Relaxed point defects in Ru4TeSe7 (P21)

Each is one defect in a periodic cell, named by the atoms that it adds and removes. Nearby atoms may have rearranged, and its site needn't be the most stable one. Unless it was free, the lattice is the bulk crystal's, which may come from another functional.

One Se vacancy (Ru32Se55Te8, charge +2), loosely relaxed in r2SCAN+rVV10:
95
Lattice="0.0814 0 -12.0316 -12.0328 0 0.0397 0.0407 12.03 -6.0158" pbc="T T T"
Se -8.15 11.296 -17.26
Se -2.204 11.316 -17.212
Ru -2.961 9.054 -16.502
Se -11.148 9.74 -15.756
Se -5.223 9.769 -15.796
Se -0.679 6.709 -14.294
Se -6.604 6.755 -14.256
Se -8.178 9.744 -14.253
Se -2.217 9.726 -14.23
Ru -11.908 2.972 -13.472
Ru -5.921 3.023 -13.515
Ru -8.856 6.028 -13.549
Ru -2.948 6.014 -13.507
Ru -11.933 8.958 -13.534
Ru -5.925 9.031 -13.522
Ru -2.957 12.019 -13.491
Se -9.572 2.258 -12.847
Se -3.657 2.298 -12.793
Se -5.214 5.311 -12.796
Se -9.616 8.284 -12.821
Se -3.674 8.302 -12.792
Te -11.175 11.255 -12.753
Se -5.22 11.311 -12.788
Te -11.175 5.292 -12.732
Se -6.654 2.289 -11.253
Se -8.174 5.289 -11.266
Te -0.675 8.266 -11.256
Te -0.645 2.301 -11.217
Se -2.264 5.327 -11.219
Se -6.655 8.302 -11.239
Se -8.193 11.293 -11.231
Se -2.244 11.291 -11.202
Ru -8.85 2.985 -10.601
Ru -5.948 0.029 -10.508
Ru -2.939 3.055 -10.47
Ru -5.944 6.027 -10.507
Ru -0.001 5.99 -10.464
Ru -8.919 9.001 -10.525
Ru -3 9.032 -10.48
Ru -11.941 0.039 -10.405
Ru -11.956 11.986 -10.442
Se -9.615 0.735 -9.779
Se -3.683 0.743 -9.761
Se -5.257 3.756 -9.774
Se -9.683 6.685 -9.786
Se -3.708 6.757 -9.763
Se -5.261 9.763 -9.779
Se -11.176 9.727 -9.738
Se -8.258 3.737 -8.268
Se -0.756 6.752 -8.256
Se -6.649 0.732 -8.225
Se -0.752 0.672 -8.212
Se -2.253 3.737 -8.185
Se -6.653 6.752 -8.231
Se -8.222 9.737 -8.239
Se -2.254 9.747 -8.213
Ru 0.015 2.903 -7.567
Ru -8.903 0.004 -7.521
Ru -5.975 3.013 -7.508
Ru -8.915 6.022 -7.535
Ru -2.999 6.021 -7.482
Ru -11.976 8.988 -7.517
Ru -5.966 9.033 -7.504
Se -9.679 2.257 -6.81
Se -3.733 2.285 -6.776
Te -11.241 5.236 -6.812
Se -5.267 5.302 -6.776
Se -9.667 8.289 -6.803
Se -3.715 8.314 -6.774
Se -5.251 11.321 -6.777
Te -11.225 11.295 -6.734
Te -0.71 2.255 -5.252
Se -6.699 2.286 -5.226
Se -8.241 5.295 -5.227
Se -2.288 5.292 -5.196
Se -6.696 8.305 -5.222
Te -0.72 8.275 -5.243
Ru -5.982 0.01 -4.491
Ru -8.961 3.002 -4.52
Ru -3.034 3.026 -4.483
Ru -5.983 6.026 -4.493
Ru 0.022 5.961 -4.482
Ru -8.961 9.024 -4.513
Se -9.688 0.708 -3.782
Se -3.726 0.734 -3.757
Se -5.296 3.749 -3.765
Se -9.701 6.731 -3.788
Se -3.728 6.757 -3.763
Se -11.219 3.723 -3.723
Se -8.251 3.743 -2.251
Se -6.68 0.734 -2.219
Se -0.757 0.713 -2.241
Se -2.285 3.73 -2.199
Ru -8.939 0.008 -1.512
Ru -3.024 0.005 -1.464

One Se vacancy (Ru32Se55Te8, charge +1, atomic moments summing to 0.9 μB), loosely relaxed in r2SCAN+rVV10:
95
Lattice="0.0814 0 -12.0316 -12.0328 0 0.0397 0.0407 12.03 -6.0158" pbc="T T T"
Se -8.149 11.294 -17.258
Se -2.183 11.334 -17.212
Ru -2.962 9.053 -16.5
Se -11.15 9.735 -15.762
Se -5.219 9.772 -15.796
Se -0.68 6.71 -14.3
Se -6.604 6.754 -14.256
Se -8.178 9.744 -14.254
Se -2.214 9.73 -14.232
Ru -8.857 6.029 -13.55
Ru -5.919 3.021 -13.518
Ru -2.949 6.014 -13.507
Ru -11.932 8.957 -13.539
Ru -5.925 9.032 -13.523
Ru -2.958 12.02 -13.491
Se -9.582 2.259 -12.853
Se -3.639 2.297 -12.77
Se -5.213 5.305 -12.798
Se -9.618 8.282 -12.822
Se -3.673 8.301 -12.795
Te -11.178 11.256 -12.752
Se -5.219 11.312 -12.789
Te -11.18 5.284 -12.748
Se -8.183 5.283 -11.266
Te -0.676 8.263 -11.258
Se -6.666 2.291 -11.25
Se -2.275 5.314 -11.218
Se -6.658 8.3 -11.241
Se -8.196 11.292 -11.231
Se -2.243 11.293 -11.201
Te -0.497 2.439 -11.065
Ru -8.876 2.977 -10.603
Ru -5.948 0.023 -10.507
Ru -2.975 3.062 -10.459
Ru -5.948 6.026 -10.511
Ru -0.006 5.978 -10.479
Ru -8.921 9 -10.525
Ru -3.003 9.033 -10.483
Ru -11.935 0.005 -10.4
Ru -11.957 11.984 -10.441
Se -9.628 0.719 -9.783
Se -3.677 0.754 -9.767
Se -5.262 3.75 -9.78
Se -9.687 6.679 -9.791
Se -3.709 6.758 -9.764
Se -5.262 9.764 -9.779
Se -11.179 9.726 -9.736
Se -8.264 3.734 -8.272
Se -0.755 6.746 -8.263
Se -6.649 0.735 -8.228
Se -0.751 0.664 -8.224
Se -2.269 3.734 -8.196
Se -6.654 6.75 -8.235
Se -8.223 9.737 -8.239
Se -2.253 9.75 -8.215
Ru 0.006 2.904 -7.594
Ru -8.901 0.003 -7.522
Ru -5.983 3.017 -7.509
Ru -8.917 6.021 -7.537
Ru -3 6.021 -7.479
Ru -11.978 8.988 -7.52
Ru -5.966 9.032 -7.506
Se -9.684 2.258 -6.82
Se -3.736 2.286 -6.772
Te -11.246 5.233 -6.819
Se -5.267 5.302 -6.776
Se -9.671 8.288 -6.802
Se -3.714 8.317 -6.774
Se -5.246 11.321 -6.775
Te -11.23 11.301 -6.73
Te -0.709 2.255 -5.266
Se -6.702 2.284 -5.226
Se -8.242 5.29 -5.23
Se -2.288 5.287 -5.197
Se -6.694 8.303 -5.224
Te -0.723 8.272 -5.246
Ru -5.984 0.007 -4.491
Ru -8.964 2.999 -4.524
Ru -3.035 3.024 -4.48
Ru -5.984 6.024 -4.492
Ru 0.023 5.958 -4.491
Ru -8.958 9.014 -4.511
Se -9.692 0.709 -3.78
Se -3.726 0.733 -3.751
Se -5.291 3.746 -3.763
Se -9.703 6.725 -3.789
Se -3.728 6.755 -3.763
Se -11.227 3.715 -3.729
Se -8.248 3.74 -2.251
Se -6.679 0.734 -2.217
Se -0.76 0.732 -2.224
Se -2.271 3.722 -2.188
Ru -8.938 0.006 -1.514
Ru -3.019 0.009 -1.46
Ru -11.976 2.978 -1.467

One interstitial Ru atom (Ru33Se56Te8, charge +2), loosely relaxed in r2SCAN+rVV10:
97
Lattice="0.0814 0 -12.0316 -12.0328 0 0.0397 0.0407 12.03 -6.0158" pbc="T T T"
Se -8.158 11.313 -17.245
Se -2.195 11.285 -17.227
Ru -2.965 9.031 -16.505
Ru -5.895 12.02 -16.533
Ru 0.112 11.982 -16.491
Se -11.149 9.738 -15.758
Se -5.217 9.756 -15.809
Se -0.663 6.723 -14.277
Se -8.194 9.771 -14.257
Se -6.599 6.757 -14.243
Se -2.218 9.736 -14.241
Ru -8.833 6.027 -13.567
Ru 0.084 8.986 -13.585
Ru -2.925 5.994 -13.514
Ru -5.928 9.052 -13.545
Ru -2.945 12.02 -13.506
Se -9.623 2.283 -12.827
Se -3.648 2.265 -12.797
Se -5.129 5.223 -12.837
Te -11.17 5.273 -12.758
Se -9.665 8.303 -12.842
Se -3.68 8.292 -12.803
Te -11.203 11.299 -12.769
Se -5.209 11.337 -12.805
Se -8.019 5.097 -11.402
Se -6.639 2.235 -11.255
Te -0.65 2.252 -11.265
Te -0.736 8.279 -11.282
Se -6.743 8.591 -11.333
Se -2.235 5.24 -11.233
Se -2.26 11.301 -11.213
Se -8.213 11.408 -11.238
Ru -5.731 5.797 -10.555
Ru -8.903 2.981 -10.539
Ru -2.981 2.986 -10.494
Ru 0 5.972 -10.489
Ru -3.048 9.032 -10.495
Ru -9.038 9.135 -10.489
Ru 0.044 12.004 -10.483
Ru -7.878 6.948 -9.999
Se -9.663 0.711 -9.791
Se -3.67 0.706 -9.779
Se -5.192 3.642 -9.771
Se -11.166 3.726 -9.76
Se -3.659 6.71 -9.736
Se -11.3 9.798 -9.72
Se -5.261 9.803 -9.747
Se -10.096 6.954 -9.569
Se -0.724 0.719 -8.268
Se -8.203 3.747 -8.254
Se -6.647 0.738 -8.247
Se -2.231 3.709 -8.224
Se -0.787 6.731 -8.236
Se -2.275 9.732 -8.219
Se -8.244 9.804 -8.202
Se -6.527 6.723 -8.116
Ru 0.028 8.998 -7.556
Ru -8.907 0.033 -7.523
Ru -11.957 2.98 -7.54
Ru -5.944 3.007 -7.506
Ru -2.97 5.989 -7.456
Ru -8.899 6.089 -7.549
Ru -5.965 9.039 -7.504
Ru -2.99 12.016 -7.487
Se -9.659 2.301 -6.818
Se -3.69 2.273 -6.777
Se -9.673 8.339 -6.759
Se -3.711 8.295 -6.76
Se -5.25 11.311 -6.777
Se -5.163 5.212 -6.674
Te -11.237 5.279 -6.743
Te -11.242 11.299 -6.742
Te -0.706 2.278 -5.256
Se -6.685 2.301 -5.231
Se -8.221 5.289 -5.221
Se -2.262 5.275 -5.175
Se -6.692 8.3 -5.206
Te -0.718 8.27 -5.23
Ru -5.979 0.034 -4.484
Ru -8.954 3.016 -4.525
Ru -3.031 3.019 -4.471
Ru -5.957 6.009 -4.46
Ru -8.963 9.026 -4.501
Ru -11.985 5.975 -4.418
Se -9.724 0.749 -3.765
Se -3.722 0.74 -3.757
Se -5.283 3.73 -3.758
Se -9.697 6.747 -3.78
Se -11.213 3.727 -3.732
Se -3.707 6.742 -3.746
Se -8.239 3.726 -2.255
Se -6.691 0.734 -2.218
Se -0.773 0.72 -2.249
Se -2.269 3.713 -2.212
Ru -8.952 0.034 -1.505
Ru -11.998 2.968 -1.515
Ru -5.983 2.985 -1.508

One interstitial Ru atom (Ru33Se56Te8, charge +4), loosely relaxed in r2SCAN+rVV10:
97
Lattice="0.0814 0 -12.0316 -12.0328 0 0.0397 0.0407 12.03 -6.0158" pbc="T T T"
Se -8.172 11.309 -17.236
Se -2.198 11.295 -17.229
Ru -2.966 9.041 -16.501
Ru -5.905 12.017 -16.523
Ru 0.1 11.984 -16.488
Se -11.152 9.74 -15.759
Se -5.209 9.768 -15.791
Se -0.661 6.73 -14.284
Se -6.605 6.767 -14.259
Se -2.21 9.744 -14.239
Se -8.202 9.767 -14.25
Ru -8.824 6.017 -13.556
Ru 0.088 8.984 -13.586
Ru -2.923 6.014 -13.523
Ru -5.928 9.051 -13.536
Ru -2.947 12.025 -13.507
Se -5.117 5.219 -12.934
Se -9.637 2.277 -12.829
Se -3.649 2.275 -12.806
Te -11.173 5.273 -12.768
Se -9.657 8.296 -12.838
Se -3.672 8.309 -12.808
Te -11.21 11.298 -12.767
Se -5.208 11.341 -12.8
Se -8.013 5.045 -11.436
Se -6.66 2.204 -11.257
Te -0.656 2.248 -11.263
Te -0.713 8.292 -11.275
Se -6.741 8.606 -11.33
Se -2.221 5.271 -11.235
Se -2.256 11.308 -11.211
Se -8.228 11.394 -11.227
Ru -5.666 5.705 -10.659
Ru -8.91 2.978 -10.543
Ru -2.99 3.01 -10.506
Ru 0.034 5.98 -10.486
Ru -3.044 9.038 -10.491
Ru -8.998 9.077 -10.476
Ru 0.049 12 -10.479
Ru -7.68 6.881 -9.986
Se -9.672 0.703 -9.788
Se -3.673 0.707 -9.782
Se -5.217 3.586 -9.76
Se -11.175 3.722 -9.757
Se -3.625 6.727 -9.745
Se -11.273 9.787 -9.714
Se -5.251 9.818 -9.742
Se -9.976 6.906 -9.636
Se -0.729 0.721 -8.265
Se -6.656 0.726 -8.232
Se -8.223 3.74 -8.242
Se -2.238 3.716 -8.225
Se -0.761 6.741 -8.241
Se -2.273 9.741 -8.218
Se -8.248 9.808 -8.189
Se -6.63 6.808 -7.917
Ru 0.028 9.001 -7.554
Ru -8.916 0.024 -7.52
Ru -11.966 2.977 -7.538
Ru -5.954 3.015 -7.509
Ru -2.978 5.998 -7.469
Ru -8.913 6.097 -7.529
Ru -5.966 9.067 -7.48
Ru -2.992 12.025 -7.49
Se -9.672 2.291 -6.815
Se -3.693 2.277 -6.782
Se -9.69 8.344 -6.759
Se -3.702 8.315 -6.759
Se -5.249 11.334 -6.765
Se -5.174 5.219 -6.714
Te -11.254 5.274 -6.741
Te -11.249 11.305 -6.742
Te -0.717 2.273 -5.254
Se -6.697 2.296 -5.231
Se -8.244 5.288 -5.204
Se -2.271 5.281 -5.18
Se -6.694 8.33 -5.172
Te -0.72 8.277 -5.229
Ru -5.986 0.031 -4.478
Ru -8.968 3.008 -4.525
Ru -3.043 3.026 -4.479
Ru -5.965 6.018 -4.482
Ru -8.968 9.023 -4.491
Ru -11.992 5.977 -4.418
Se -9.729 0.742 -3.762
Se -3.727 0.743 -3.762
Se -5.297 3.731 -3.78
Se -9.707 6.742 -3.775
Se -3.708 6.753 -3.763
Se -11.222 3.723 -3.735
Se -8.256 3.708 -2.261
Se -6.698 0.732 -2.219
Se -0.778 0.724 -2.249
Se -2.273 3.719 -2.223
Ru -8.957 0.034 -1.5
Ru -12.015 2.973 -1.516
Ru -5.999 2.989 -1.507

One interstitial Ru atom (Ru33Se56Te8, charge -2), loosely relaxed in r2SCAN+rVV10:
97
Lattice="0.0814 0 -12.0316 -12.0328 0 0.0397 0.0407 12.03 -6.0158" pbc="T T T"
Se -8.155 11.292 -17.264
Se -2.207 11.281 -17.221
Ru -2.985 9.022 -16.46
Ru -5.911 12.02 -16.519
Ru 0.1 11.992 -16.489
Se -11.135 9.758 -15.766
Se -5.23 9.758 -15.772
Se -0.701 6.724 -14.321
Se -6.629 6.76 -14.262
Se -8.179 9.758 -14.275
Se -2.195 9.759 -14.239
Ru -8.872 6.036 -13.55
Ru 0.083 8.979 -13.627
Ru -2.966 5.989 -13.513
Ru -5.936 9.02 -13.521
Se -9.637 2.273 -12.805
Se -3.686 2.274 -12.78
Te -11.182 5.263 -12.767
Se -5.221 5.268 -12.785
Se -3.742 8.237 -12.792
Se -9.649 8.283 -12.816
Te -11.144 11.279 -12.765
Se -5.182 11.292 -12.775
Te -0.835 8.065 -11.447
Te -0.683 2.246 -11.269
Se -6.674 2.256 -11.255
Se -8.214 5.271 -11.253
Se -6.672 8.254 -11.26
Se -8.139 11.291 -11.272
Se -2.094 11.579 -11.302
Se -2.251 5.203 -11.224
Ru -8.877 8.995 -10.564
Ru -8.924 2.993 -10.529
Ru -3.014 2.987 -10.494
Ru 0.064 5.932 -10.485
Ru -5.965 5.975 -10.508
Ru -3.213 8.791 -10.476
Ru -5.921 12.028 -10.509
Ru -1.057 9.986 -10
Se -9.669 0.729 -9.782
Se -3.707 0.718 -9.77
Se -5.273 3.718 -9.775
Se -9.69 6.747 -9.799
Se -11.174 3.711 -9.743
Se -3.763 6.635 -9.743
Se -5.29 9.733 -9.737
Se -10.838 9.944 -9.605
Se -0.712 0.73 -8.267
Se -8.215 3.747 -8.254
Se -0.749 6.749 -8.288
Se -6.647 0.738 -8.237
Se -2.243 3.727 -8.246
Se -6.677 6.748 -8.24
Se -8.159 9.776 -8.245
Se -2.377 9.745 -8.134
Ru 0.015 9.004 -7.564
Ru -8.888 0.016 -7.538
Ru -2.976 0.015 -7.505
Ru -11.979 2.982 -7.538
Ru -5.967 3.006 -7.506
Ru -8.92 6.043 -7.538
Ru -3.009 5.985 -7.485
Ru -5.987 9.007 -7.473
Se -9.669 2.278 -6.797
Se -3.721 2.296 -6.767
Te -11.237 5.29 -6.767
Se -5.265 5.269 -6.761
Se -9.702 8.295 -6.798
Se -3.798 8.217 -6.671
Te -11.222 11.3 -6.724
Se -5.257 11.292 -6.749
Te -0.711 2.367 -5.252
Te -0.74 8.279 -5.253
Se -6.695 2.276 -5.233
Se -8.239 5.302 -5.245
Se -2.279 5.291 -5.204
Se -6.728 8.285 -5.221
Ru -8.94 3.027 -4.513
Ru -3.051 3.06 -4.459
Ru -5.996 6.021 -4.488
Ru 0.022 5.99 -4.48
Ru -8.972 9.022 -4.515
Ru -11.868 0.127 -4.432
Se -9.614 0.798 -3.753
Se -5.3 3.765 -3.751
Se -9.719 6.76 -3.77
Se -3.768 0.795 -3.71
Se -11.195 3.77 -3.711
Se -3.753 6.743 -3.732
Se -6.69 0.744 -2.226
Se -0.755 0.756 -2.241
Se -2.281 3.737 -2.215
Se -8.24 3.757 -2.238
Ru -8.927 0.035 -1.5
Ru -12.018 2.979 -1.51
Ru -6.005 3.011 -1.491
Ru -3.058 0.003 -1.444

One interstitial Ru atom (Ru33Se56Te8, charge +3, atomic moments summing to 0.9 μB), loosely relaxed in r2SCAN+rVV10:
97
Lattice="0.0814 0 -12.0316 -12.0328 0 0.0397 0.0407 12.03 -6.0158" pbc="T T T"
Se -8.165 11.313 -17.241
Se -2.197 11.291 -17.227
Ru -2.964 9.035 -16.502
Ru -5.901 12.022 -16.527
Ru 0.108 11.983 -16.495
Se -11.15 9.74 -15.759
Se -5.212 9.762 -15.799
Se -0.662 6.726 -14.283
Se -8.197 9.768 -14.255
Se -6.597 6.76 -14.247
Se -2.215 9.738 -14.239
Ru -8.827 6.022 -13.559
Ru 0.086 8.985 -13.587
Ru -2.922 6.002 -13.516
Ru -5.929 9.055 -13.539
Ru -2.944 12.022 -13.507
Se -5.124 5.221 -12.874
Se -9.629 2.28 -12.83
Se -3.649 2.269 -12.803
Te -11.172 5.273 -12.766
Se -9.661 8.302 -12.84
Se -3.677 8.3 -12.805
Te -11.207 11.299 -12.768
Se -5.207 11.34 -12.803
Se -8.026 5.085 -11.413
Se -6.646 2.225 -11.259
Te -0.655 2.249 -11.267
Te -0.729 8.287 -11.281
Se -6.733 8.587 -11.329
Se -2.233 5.248 -11.238
Se -2.257 11.304 -11.213
Se -8.218 11.399 -11.235
Ru -5.719 5.79 -10.606
Ru -8.904 2.985 -10.545
Ru -2.984 2.996 -10.5
Ru 0.006 5.975 -10.489
Ru -3.047 9.035 -10.488
Ru -9.018 9.106 -10.487
Ru 0.046 11.999 -10.479
Ru -7.797 6.922 -9.964
Se -9.667 0.709 -9.792
Se -3.672 0.708 -9.78
Se -5.204 3.633 -9.782
Se -11.173 3.721 -9.761
Se -3.642 6.72 -9.74
Se -11.285 9.791 -9.721
Se -5.257 9.81 -9.74
Se -10.051 6.921 -9.609
Se -0.724 0.718 -8.27
Se -6.65 0.734 -8.241
Se -8.212 3.741 -8.249
Se -2.234 3.707 -8.226
Se -0.776 6.732 -8.237
Se -2.272 9.736 -8.216
Se -8.244 9.806 -8.196
Se -6.563 6.758 -8
Ru 0.032 8.993 -7.559
Ru -8.911 0.028 -7.524
Ru -11.96 2.976 -7.541
Ru -5.948 3.016 -7.51
Ru -2.973 5.99 -7.46
Ru -8.905 6.093 -7.542
Ru -5.965 9.053 -7.486
Ru -2.991 12.02 -7.489
Se -9.665 2.294 -6.817
Se -3.691 2.273 -6.781
Se -9.678 8.34 -6.761
Se -3.704 8.304 -6.758
Se -5.25 11.324 -6.771
Se -5.163 5.209 -6.686
Te -11.246 5.274 -6.743
Te -11.244 11.299 -6.746
Te -0.71 2.272 -5.256
Se -6.691 2.298 -5.232
Se -8.233 5.288 -5.213
Se -2.264 5.278 -5.176
Se -6.692 8.315 -5.185
Te -0.718 8.275 -5.23
Ru -5.982 0.031 -4.482
Ru -8.963 3.013 -4.527
Ru -3.036 3.022 -4.477
Ru -5.959 6.011 -4.471
Ru -8.966 9.025 -4.497
Ru -11.985 5.977 -4.422
Se -9.724 0.744 -3.766
Se -3.723 0.74 -3.76
Se -5.29 3.727 -3.766
Se -9.699 6.745 -3.777
Se -3.707 6.745 -3.752
Se -11.219 3.724 -3.734
Se -8.25 3.719 -2.257
Se -6.693 0.733 -2.22
Se -0.774 0.721 -2.248
Se -2.273 3.715 -2.218
Ru -8.954 0.033 -1.504
Ru -12.006 2.971 -1.516
Ru -5.994 2.988 -1.508

One interstitial Ru atom (Ru33Se56Te8, charge +1, atomic moments summing to 0.9 μB), relaxed in r2SCAN+rVV10:
97
Lattice="0.0814 0 -12.0316 -12.0328 0 0.0397 0.0407 12.03 -6.0158" pbc="T T T"
Se -8.157 11.306 -17.249
Se -2.192 11.283 -17.228
Ru -2.963 9.03 -16.503
Ru -5.896 12.016 -16.529
Ru 0.112 11.979 -16.494
Se -11.149 9.737 -15.757
Se -5.216 9.753 -15.802
Se -0.664 6.723 -14.277
Se -8.193 9.772 -14.259
Se -6.601 6.761 -14.244
Se -2.216 9.736 -14.239
Ru -8.837 6.031 -13.575
Ru 0.084 8.986 -13.584
Ru -2.926 5.995 -13.513
Ru -5.932 9.053 -13.537
Ru -2.944 12.019 -13.504
Se -9.625 2.279 -12.829
Se -3.651 2.263 -12.797
Se -5.13 5.225 -12.829
Te -11.165 5.276 -12.756
Se -9.665 8.308 -12.833
Se -3.687 8.29 -12.794
Te -11.203 11.298 -12.766
Se -5.209 11.335 -12.799
Se -8.026 5.068 -11.42
Se -6.642 2.226 -11.255
Te -0.651 2.251 -11.265
Te -0.734 8.273 -11.277
Se -6.757 8.582 -11.321
Se -2.236 5.238 -11.232
Se -2.257 11.299 -11.212
Se -8.21 11.413 -11.236
Ru -8.913 2.962 -10.542
Ru -2.983 2.982 -10.494
Ru -5.731 5.791 -10.548
Ru -0.003 5.962 -10.496
Ru -3.042 9.033 -10.492
Ru -9.026 9.163 -10.499
Ru 0.04 12.004 -10.482
Ru -7.878 6.927 -10.037
Se -9.664 0.708 -9.786
Se -3.673 0.705 -9.775
Se -5.194 3.638 -9.768
Se -11.166 3.727 -9.761
Se -3.665 6.713 -9.732
Se -11.291 9.797 -9.726
Se -5.252 9.806 -9.741
Se -10.088 6.957 -9.568
Se -0.724 0.72 -8.27
Se -8.202 3.75 -8.261
Se -6.649 0.739 -8.246
Se -2.232 3.712 -8.226
Se -0.784 6.73 -8.243
Se -2.266 9.733 -8.22
Se -8.239 9.806 -8.21
Se -6.545 6.751 -8.134
Ru 0.033 8.995 -7.561
Ru -8.908 0.034 -7.519
Ru -11.959 2.981 -7.541
Ru -5.947 3.005 -7.505
Ru -2.969 5.989 -7.453
Ru -8.885 6.069 -7.524
Ru -5.956 9.048 -7.496
Ru -2.988 12.016 -7.487
Se -9.658 2.304 -6.819
Se -3.693 2.274 -6.774
Se -9.67 8.328 -6.762
Se -3.712 8.295 -6.759
Se -5.25 11.314 -6.773
Se -5.172 5.222 -6.683
Te -11.23 5.281 -6.745
Te -11.238 11.291 -6.745
Te -0.706 2.277 -5.257
Se -6.689 2.303 -5.229
Se -8.218 5.292 -5.222
Se -2.257 5.273 -5.178
Se -6.692 8.299 -5.208
Te -0.718 8.269 -5.238
Ru -5.979 0.039 -4.481
Ru -8.957 3.021 -4.523
Ru -3.032 3.02 -4.47
Ru -5.956 6.011 -4.457
Ru -8.961 9.028 -4.502
Ru -11.988 5.979 -4.421
Se -3.723 0.742 -3.754
Se -9.724 0.756 -3.764
Se -5.283 3.735 -3.756
Se -9.7 6.75 -3.772
Se -11.216 3.733 -3.732
Se -3.709 6.741 -3.745
Se -8.238 3.733 -2.26
Se -6.691 0.738 -2.219
Se -0.772 0.722 -2.247
Se -2.268 3.718 -2.213
Ru -8.951 0.034 -1.505
Ru -11.999 2.971 -1.515
Ru -5.984 2.988 -1.508

One interstitial Te atom (Ru32Se56Te9, charge +2), loosely relaxed in r2SCAN+rVV10:
97
Lattice="0.0814 0 -12.0316 -12.0328 0 0.0397 0.0407 12.03 -6.0158" pbc="T T T"
Se -2.072 11.199 -17.321
Se -8.137 11.325 -17.259
Ru -2.927 9.033 -16.518
Ru -11.882 11.998 -16.466
Se -11.108 9.753 -15.764
Se -5.202 9.756 -15.823
Se -6.596 6.777 -14.267
Se -0.656 6.753 -14.281
Se -2.165 9.74 -14.251
Se -8.167 9.766 -14.267
Ru -8.846 6.062 -13.542
Ru -2.926 6.065 -13.502
Ru -11.904 9.003 -13.547
Ru -5.913 9.05 -13.544
Ru -2.92 12.013 -13.542
Se -3.66 2.304 -12.859
Se -9.597 2.304 -12.826
Te -11.165 5.295 -12.763
Se -5.201 5.35 -12.815
Se -9.605 8.319 -12.822
Se -3.659 8.34 -12.802
Te -11.162 11.3 -12.762
Se -5.213 11.273 -12.812
Se -6.648 2.288 -11.279
Te -0.628 2.263 -11.288
Se -2.221 5.347 -11.263
Te -0.652 8.301 -11.263
Se -6.647 8.354 -11.261
Se -8.186 5.332 -11.25
Se -8.182 11.325 -11.243
Se -2.213 11.313 -11.203
Ru -2.966 3.068 -10.662
Ru -5.914 0.004 -10.556
Ru -8.883 3.021 -10.54
Ru -5.944 6.09 -10.538
Ru -8.902 9.047 -10.532
Ru -2.985 9.072 -10.506
Ru -11.951 12.012 -10.451
Ru -11.948 5.995 -10.436
Se -3.598 0.556 -10.05
Se -5.307 3.859 -9.928
Se -9.63 0.741 -9.796
Se -11.109 3.735 -9.768
Se -9.635 6.763 -9.789
Se -3.681 6.81 -9.779
Se -11.159 9.767 -9.751
Se -5.245 9.79 -9.788
Te -1.962 4.014 -8.379
Se -6.642 0.729 -8.265
Se -0.672 0.726 -8.275
Se -0.667 6.799 -8.252
Se -8.196 9.783 -8.251
Se -3.758 2.279 -8.229
Se -8.203 3.779 -8.245
Se -6.624 6.791 -8.249
Se -2.211 9.752 -8.241
Ru -8.877 0.036 -7.531
Ru -11.862 2.98 -7.514
Ru -5.958 3.046 -7.526
Ru -8.864 6.065 -7.527
Ru -2.982 6.122 -7.467
Ru -11.936 9.015 -7.533
Ru -5.945 9.064 -7.52
Ru -2.938 12.012 -7.502
Se -9.607 2.28 -6.783
Se -5.221 5.338 -6.782
Se -9.636 8.329 -6.811
Se -3.704 8.361 -6.77
Te -11.185 11.311 -6.76
Se -5.231 11.322 -6.804
Te -11.164 5.302 -6.728
Se -4.104 1.944 -5.996
Se -6.773 2.317 -5.183
Te -0.7 2.295 -5.248
Se -8.216 5.327 -5.213
Se -2.265 5.32 -5.175
Se -6.68 8.324 -5.241
Te -0.674 8.282 -5.248
Ru -5.986 0.019 -4.474
Ru -8.957 3.037 -4.496
Ru -5.964 6.049 -4.5
Ru -8.936 9.041 -4.518
Ru -11.978 5.991 -4.423
Ru -2.998 3.094 -4.345
Se -9.684 0.747 -3.771
Se -9.676 6.761 -3.775
Se -3.711 6.778 -3.755
Se -11.211 3.746 -3.724
Se -5.297 3.814 -3.718
Se -3.707 0.711 -3.616
Se -0.725 0.736 -2.256
Se -6.676 0.767 -2.225
Se -8.257 3.774 -2.217
Se -2.227 3.792 -2.153
Ru -8.915 0.045 -1.513
Ru -11.981 2.993 -1.508
Ru -5.998 3.051 -1.508
